Relaxed structures from a DFT study of these cases:
- an O vacancy near the interface of amorphous HfO2 on amorphous InGa3Zn2O8
- an O vacancy with added 2 F near the interface of amorphous HfO2 on amorphous InGa3Zn2O8

They can include metastable forms and reference structures, such as a clean host or a free molecule. Learned potentials proposed many of the starting structures, and made any amorphous part.

A periodic cell (F2Ga30Hf40In10O159Zn20), relaxed in HSE06:
261
Lattice="11 0 0 0 11 0 0 0 25.96" pbc="T T T"
O 6.278 8.425 0.025
Ga 0.86 4.866 0.187
O 0.625 1.339 0.367
Ga 1.809 9.357 0.557
O 4.506 5.768 0.735
O 4.27 10.99 0.656
O 0.534 8.057 0.825
O 10.275 5.85 0.943
O 3.443 8.469 0.912
Zn 4.763 1.891 0.991
In 9.74 2.439 1.089
O 7.721 9.967 1.328
Zn 7.293 0.859 1.704
O 1.829 5.51 1.675
O 7.182 5.864 1.718
Zn 7.085 7.974 1.788
In 9.791 9.815 1.836
O 1.037 10.37 1.934
Ga 1.399 1.291 2.121
O 6.233 2.608 2.139
Zn 5.725 4.567 2.097
Ga 4.495 9.77 2.082
O 3.15 2.02 2.172
Ga 0.515 6.776 2.268
O 9.038 7.783 2.341
O 0.595 3.024 2.378
O 9.364 0.864 2.462
O 8.904 3.729 2.534
Ga 8.903 5.613 2.529
In 3.468 6.755 2.462
Zn 2.623 3.834 2.69
O 5.219 8.072 2.85
O 5.767 0.045 2.953
O 1.722 7.857 3.142
O 4.237 4.879 3.357
O 10.601 5.787 3.545
O 3.346 10.161 3.467
Zn 7.582 2.854 3.618
Zn 4.04 1.002 3.698
Ga 1.514 9.663 3.723
Ga 0.172 4.062 3.875
O 10.305 9.637 3.97
O 1.191 0.746 4.066
O 8.2 6.047 4.292
Ga 6.756 10.639 4.421
In 10.11 0.782 4.493
In 9.062 7.953 4.488
O 1.901 4.258 4.559
Ga 5.464 7.864 4.689
O 7.107 8.878 4.652
O 3.474 6.856 4.842
O 8.04 0.945 4.9
O 10.246 2.943 4.999
O 6.618 3.555 5.077
Ga 3.475 5.017 5.151
O 3.683 1.966 5.262
Ga 7.225 5.181 5.537
O 1.621 9.286 5.572
O 5.911 6.43 5.698
O 5.871 0.238 5.913
In 1.92 1.235 6.026
Ga 2.755 7.987 6.073
Zn 5.088 2.875 6.151
O 4.569 8.656 6.282
O 9.718 7.901 6.449
O 10.846 0.323 6.535
Ga 7.481 1.054 6.723
Zn 0.036 9.303 6.691
Ga 10.456 3.374 6.764
O 4.125 4.516 6.821
Ga 4.758 10.338 7.037
O 10.55 5.13 7.195
O 1.06 2.644 7.303
O 7.947 5.156 7.255
O 3.075 0.003 7.37
Zn 5.635 7.211 7.397
O 6.346 2.273 7.543
O 9.105 2.298 7.533
Ga 9.153 6.564 7.584
O 2.08 7.345 7.647
O 8.368 10.73 7.729
Ga 9.959 0.63 8.181
Zn 0.923 5.855 8.227
O 7.385 7.573 8.24
O 5.871 10.281 8.467
In 7.712 3.558 8.632
O 0.496 9.79 8.617
Ga 4.234 4.643 8.765
Ga 7.509 9.365 8.796
O 4.577 6.588 8.901
Ga 2.274 10.373 8.914
Zn 1.718 2.677 9.041
Zn 5.601 1.329 9.081
O 3.73 2.906 9.143
O 10.239 6.835 9.153
Ga 2.836 7.353 9.397
O 3.486 9.109 9.51
O 2.351 5.454 9.576
O 6.064 4.555 9.65
O 1.923 0.814 9.95
O 9.991 0.99 9.994
O 7.231 1.91 10.032
Ga 10.794 8.712 9.978
O 9.002 9.223 9.997
In 6.401 6.623 10.145
O 4.61 0.538 10.431
O 8.857 4.155 10.369
O 6.484 8.869 10.507
Ga 9.579 5.842 10.615
O 1.357 7.808 10.575
Ga 4.848 9.775 10.678
O 1.068 3.186 10.773
Ga 8.428 0.922 11.018
In 3.398 2.012 11.104
Zn 0.533 0.487 11.203
O 8.199 6.844 11.163
Zn 7.23 3.408 11.402
Ga 1.801 4.842 11.365
Ga 8.063 8.766 11.642
O 3.489 4.034 11.713
O 10.965 5.363 11.691
O 0.134 9.624 11.788
O 5.245 6.629 11.867
In 10.308 3.151 12.116
O 8.327 10.573 12.225
O 8.397 2.176 12.442
O 4.415 9.297 12.373
Ga 4.608 5.134 12.533
Ga 1.131 8.108 12.475
F 5.987 0.983 12.648
O 2.104 6.376 12.797
O 2.914 1.107 12.87
O 0.077 1.314 12.925
F 6.064 3.953 12.891
Zn 5.707 8.077 13.178
O 7.593 8.248 13.338
O 1.183 3.769 13.402
O 10.591 7.479 13.402
Zn 10.102 10.491 13.357
Zn 3.459 10.344 13.568
O 9.559 4.334 13.748
Hf 0.17 5.575 13.851
Hf 7.272 0.97 14.145
Hf 1.721 2.034 14.144
O 2.097 8.696 14.051
O 4.246 5.322 14.313
Zn 8.961 7.634 14.536
Hf 3.102 7.009 14.684
O 8.688 10.768 14.841
O 4.897 7.933 14.949
O 5.696 2.041 15.117
O 0.168 10.513 15.056
O 8.52 2.248 15.31
O 1.579 5.784 15.327
O 6.026 10.555 15.254
Hf 5.109 3.886 15.432
O 2.963 10.953 15.366
O 3.091 2.949 15.514
O 9.963 5.981 15.597
Hf 8.809 4.227 15.694
O 6.908 4.916 15.664
O 0.648 1.904 15.851
Hf 9.881 0.848 16.078
Hf 1.461 9.492 16.118
O 7.97 7.914 16.177
Hf 4.645 0.612 16.34
Hf 6.148 8.792 16.375
O 2.648 7.75 16.575
O 10.915 8.114 16.788
O 10.897 4.058 16.955
Hf 0.541 6.174 17.028
Hf 1.8 3.002 17.198
O 5.093 4.115 17.346
O 4.686 9.815 17.477
O 5.438 7.254 17.613
O 9.936 10.419 17.554
O 8.371 4.356 17.682
O 5.98 1.213 17.761
Hf 9.048 8.533 17.815
O 3.453 1.814 17.889
O 9.502 1.871 17.881
Hf 6.74 5.618 17.912
O 2.061 10.161 17.868
O 2.071 4.881 17.984
O 7.305 9.643 18.018
Hf 3.604 8.122 18.403
O 1.001 1.802 18.671
O 8.14 6.862 18.734
Hf 10.008 3.675 18.838
Hf 5.22 2.799 18.933
O 10.692 5.787 18.878
O 1.642 7.585 19.048
Hf 10.139 0.509 19.244
Hf 2.646 0.492 19.35
Hf 6.533 0.043 19.374
O 6.109 4.715 19.568
O 3.802 6.436 19.639
O 10.066 8.414 19.599
O 6.931 2.111 19.896
Hf 1.751 5.675 19.9
O 4.629 0.967 20.038
O 3.429 9.467 20.012
O 8.819 4.531 20.227
O 0.788 10.756 20.194
O 8.441 10.838 20.17
O 0.695 3.96 20.299
Hf 9.413 6.489 20.448
O 9.853 2.131 20.471
O 4.117 3.461 20.488
Hf 0.854 8.764 20.56
O 6.195 9.819 21.014
O 2.338 1.617 21.157
Hf 4.691 5.355 21.21
Hf 7.583 3.35 21.332
O 0.363 6.782 21.292
O 8.06 7.705 21.364
Hf 0.549 2.375 21.515
O 2.628 5.618 21.737
Hf 4.382 9.079 21.853
Hf 8.152 9.643 21.862
O 5.283 7.219 22.004
O 10.291 9.475 21.985
Hf 4.168 2.034 22.058
O 6.576 4.943 22.063
O 2.291 8.45 22.086
O 6.183 2.192 22.541
O 9.078 5.677 22.451
O 4.201 10.982 22.535
O 4.191 4.008 22.934
O 8.656 2.851 22.971
Hf 7.225 6.699 22.964
O 0.439 3.511 23.137
Hf 1.636 6.789 23.076
O 0.423 0.969 23.235
O 7.231 8.727 23.529
O 8.704 10.773 23.529
Hf 10.703 10.182 23.788
Hf 9.625 4.411 23.904
O 3.151 1.723 24.041
O 0.353 8.222 23.982
O 4.269 8.938 24.011
Hf 7.078 2.228 24.422
O 3.101 6.39 24.408
O 0.31 5.808 24.508
O 5.791 6.002 24.488
Hf 3.912 10.866 24.564
O 6.066 0.326 24.696
Hf 1.248 2.212 24.661
O 8.504 6.551 24.721
Hf 4.127 4.518 24.815
O 1.904 10.29 24.953
O 8.02 3.933 25.105
Hf 7.51 9.991 25.169
O 5.401 3.03 25.421
Hf 10.203 7.371 25.399
Hf 4.633 7.487 25.367
O 10.666 3.512 25.538
O 2.318 3.845 25.475
O 9.623 9.422 25.528
Zn 7.202 5.506 25.817
O 8.202 1.286 25.886

A periodic cell (F2Ga30Hf40In10O159Zn20), relaxed in HSE06:
261
Lattice="11 0 0 0 11 0 0 0 25.96" pbc="T T T"
O 6.241 8.438 0.028
Ga 0.841 4.876 0.165
O 0.627 1.352 0.373
Ga 1.786 9.371 0.548
O 4.493 5.768 0.726
O 4.252 10.983 0.656
O 10.26 5.86 0.933
O 0.459 8.113 0.856
O 3.41 8.459 0.91
Zn 4.758 1.881 0.983
In 9.758 2.425 1.095
O 7.721 9.962 1.31
Zn 7.296 0.846 1.69
O 1.806 5.51 1.659
O 7.164 5.839 1.71
Zn 7.061 7.961 1.781
In 9.786 9.787 1.831
O 1.039 10.375 1.941
Ga 1.4 1.274 2.132
O 6.228 2.587 2.126
Zn 5.705 4.55 2.083
Ga 4.475 9.747 2.075
O 3.146 2.009 2.175
Ga 0.494 6.769 2.262
O 0.591 3.004 2.397
O 8.996 7.761 2.352
O 9.361 0.844 2.466
O 8.91 3.718 2.532
Ga 8.884 5.605 2.524
In 3.453 6.732 2.459
Zn 2.594 3.822 2.687
O 5.76 0.011 2.938
O 5.198 8.041 2.861
O 1.71 7.835 3.142
O 4.219 4.848 3.351
O 10.586 5.772 3.54
O 3.336 10.137 3.47
Zn 7.577 2.837 3.593
Zn 4.042 0.976 3.684
Ga 1.504 9.636 3.73
Ga 0.146 4.043 3.89
O 10.305 9.598 3.966
O 1.177 0.705 4.084
O 8.184 6.011 4.299
Ga 6.738 10.575 4.402
In 10.094 0.741 4.502
In 9.058 7.914 4.498
O 1.881 4.243 4.563
Ga 5.453 7.798 4.702
O 7.091 8.818 4.659
O 3.455 6.809 4.849
O 8.022 0.87 4.908
O 10.241 2.898 5.011
O 6.608 3.514 5.051
Ga 3.466 4.971 5.158
O 3.674 1.914 5.261
Ga 7.224 5.128 5.542
O 1.628 9.251 5.59
O 5.882 6.351 5.708
O 5.835 0.154 5.898
In 1.929 1.14 6.027
Zn 5.09 2.826 6.117
Ga 2.748 7.935 6.09
O 4.564 8.571 6.314
O 9.734 7.839 6.454
O 10.834 0.254 6.557
Ga 7.423 0.95 6.715
Zn 0.04 9.245 6.718
Ga 10.486 3.301 6.781
O 4.1 4.435 6.837
Ga 4.761 10.25 7.058
O 10.528 5.065 7.185
O 1.103 2.572 7.294
O 7.933 5.088 7.264
Zn 5.639 7.108 7.431
O 3.086 10.939 7.413
O 6.338 2.217 7.51
O 9.116 2.253 7.545
Ga 9.127 6.519 7.596
O 2.085 7.273 7.666
O 8.344 10.646 7.702
Ga 9.898 0.586 8.158
Zn 0.927 5.771 8.17
O 7.406 7.495 8.209
O 5.882 10.208 8.475
In 7.722 3.49 8.633
O 0.528 9.684 8.652
Ga 4.212 4.534 8.777
Ga 7.504 9.27 8.784
O 4.563 6.474 8.933
Ga 2.297 10.261 8.949
Zn 5.492 1.34 9.045
Zn 1.819 2.434 9.02
O 3.788 2.774 9.219
O 10.255 6.775 9.16
Ga 2.823 7.244 9.425
O 2.328 5.314 9.532
O 3.506 8.99 9.527
O 6.06 4.454 9.677
O 2.001 0.689 10.027
O 9.877 0.858 9.974
O 7.139 1.897 10.001
Ga 10.789 8.614 9.995
O 8.988 9.124 10.01
In 6.334 6.487 10.246
O 4.654 0.411 10.43
O 8.842 4.097 10.413
O 6.457 8.7 10.484
O 0.783 3.001 10.561
Ga 9.6 5.778 10.621
O 1.385 7.748 10.643
Ga 4.864 9.649 10.689
Ga 8.302 0.892 10.984
Zn 0.47 0.451 11.105
Ga 1.665 4.473 11.168
O 8.183 6.736 11.159
In 3.541 1.83 11.293
Zn 7.037 3.394 11.392
Ga 8.029 8.657 11.62
O 3.405 3.92 11.677
O 0.054 5.328 11.652
O 0.07 9.565 11.812
O 5.151 6.535 11.94
In 10.138 3.121 12.057
O 8.078 10.524 12.156
O 8.25 2.144 12.417
O 4.498 9.257 12.419
Ga 1.137 8.087 12.517
F 5.805 1.163 12.635
Ga 4.008 5.339 12.609
O 10.848 1.232 12.771
O 2.743 0.915 12.934
O 2.337 6.342 12.923
F 6.083 4.063 12.964
O 1.197 3.627 13.236
Zn 5.742 7.969 13.222
Zn 9.904 10.472 13.169
O 7.649 8.14 13.34
O 10.659 7.331 13.369
Zn 3.501 10.226 13.647
O 9.647 4.302 13.762
Hf 0.309 5.476 13.835
Hf 7.172 0.956 14.107
Hf 1.388 1.821 14.111
O 2.043 8.658 14.116
O 4.275 5.309 14.451
Zn 8.883 7.321 14.57
O 8.784 10.805 14.712
Hf 3.158 7.043 14.844
O 5.576 2.172 14.954
O 4.931 7.989 15.001
O 0.52 0.033 15.138
Hf 5.735 4.138 15.137
O 8.278 2.247 15.316
O 6.015 10.701 15.311
O 1.657 5.683 15.397
O 7.36 5.134 15.542
O 3.25 10.559 15.533
O 2.782 2.336 15.55
O 0.04 2.478 15.583
O 10.097 5.961 15.589
Hf 9.193 4.067 15.805
Hf 9.809 0.925 16.043
Hf 4.485 1 16.214
O 7.921 7.946 16.186
Hf 1.47 9.586 16.172
Hf 6.142 8.947 16.463
O 2.618 7.76 16.67
O 10.938 8.167 16.706
Hf 1.724 3.072 17.149
O 5.378 4.139 17.077
O 10.939 4.206 17.133
Hf 0.65 6.274 17.078
O 10.089 10.461 17.459
O 5.45 7.299 17.595
O 5.891 1.307 17.656
O 8.422 4.38 17.691
Hf 6.843 5.726 17.828
Hf 9.104 8.578 17.752
O 9.442 1.923 17.851
O 3.448 2.007 17.934
O 4.887 9.836 17.913
O 7.457 9.792 17.909
O 2.123 10.179 17.906
O 2.159 4.893 18.027
O 0.969 1.801 18.491
Hf 3.637 8.184 18.47
O 8.22 6.941 18.713
Hf 5.244 2.943 18.816
Hf 9.99 3.728 18.922
O 10.728 5.853 18.929
O 1.626 7.604 19.032
Hf 6.383 0.04 19.24
Hf 10.051 0.509 19.202
Hf 2.641 0.576 19.336
O 6.067 4.859 19.445
O 10.106 8.525 19.556
O 3.802 6.544 19.693
O 6.876 2.181 19.817
Hf 1.743 5.695 19.922
O 4.594 1.011 20.011
O 3.234 9.518 20.108
O 8.351 10.885 20.119
O 0.736 10.877 20.183
O 0.692 3.952 20.309
O 8.807 4.61 20.279
O 9.835 2.152 20.432
O 4.182 3.517 20.455
Hf 9.44 6.58 20.461
Hf 0.92 8.854 20.542
O 6.123 9.824 20.936
O 2.332 1.69 21.124
Hf 4.705 5.402 21.191
Hf 7.556 3.344 21.303
O 0.377 6.86 21.289
O 8.039 7.756 21.342
Hf 0.516 2.341 21.525
O 2.624 5.642 21.745
Hf 8.087 9.701 21.806
Hf 4.352 9.112 21.873
Hf 4.184 2.069 22.008
O 6.593 4.976 22.005
O 5.271 7.25 22.023
O 10.259 9.519 21.95
O 2.267 8.492 22.148
O 4.209 0.021 22.532
O 6.196 2.205 22.523
O 9.099 5.771 22.5
O 8.675 2.855 22.916
O 4.205 4.023 22.911
Hf 7.21 6.745 22.96
O 0.445 3.51 23.124
Hf 1.613 6.819 23.076
O 0.409 0.975 23.228
O 7.155 8.779 23.482
O 8.656 10.8 23.497
Hf 10.651 10.191 23.758
Hf 9.64 4.402 23.856
O 3.143 1.75 24.028
O 0.32 8.244 23.982
O 4.251 8.967 24.017
Hf 7.08 2.244 24.415
O 3.075 6.399 24.412
O 0.282 5.824 24.5
O 5.765 6.013 24.469
Hf 3.9 10.898 24.564
O 6.059 0.355 24.713
Hf 1.247 2.213 24.662
Hf 4.117 4.522 24.794
O 8.423 6.69 24.758
O 8.001 3.988 25.02
O 1.9 10.315 24.955
Hf 7.483 9.983 25.146
O 5.398 3.042 25.414
Hf 10.169 7.386 25.392
Hf 4.603 7.494 25.358
O 10.648 3.518 25.524
O 2.302 3.857 25.459
O 9.588 9.446 25.495
Zn 7.185 5.531 25.799
O 8.209 1.335 25.884
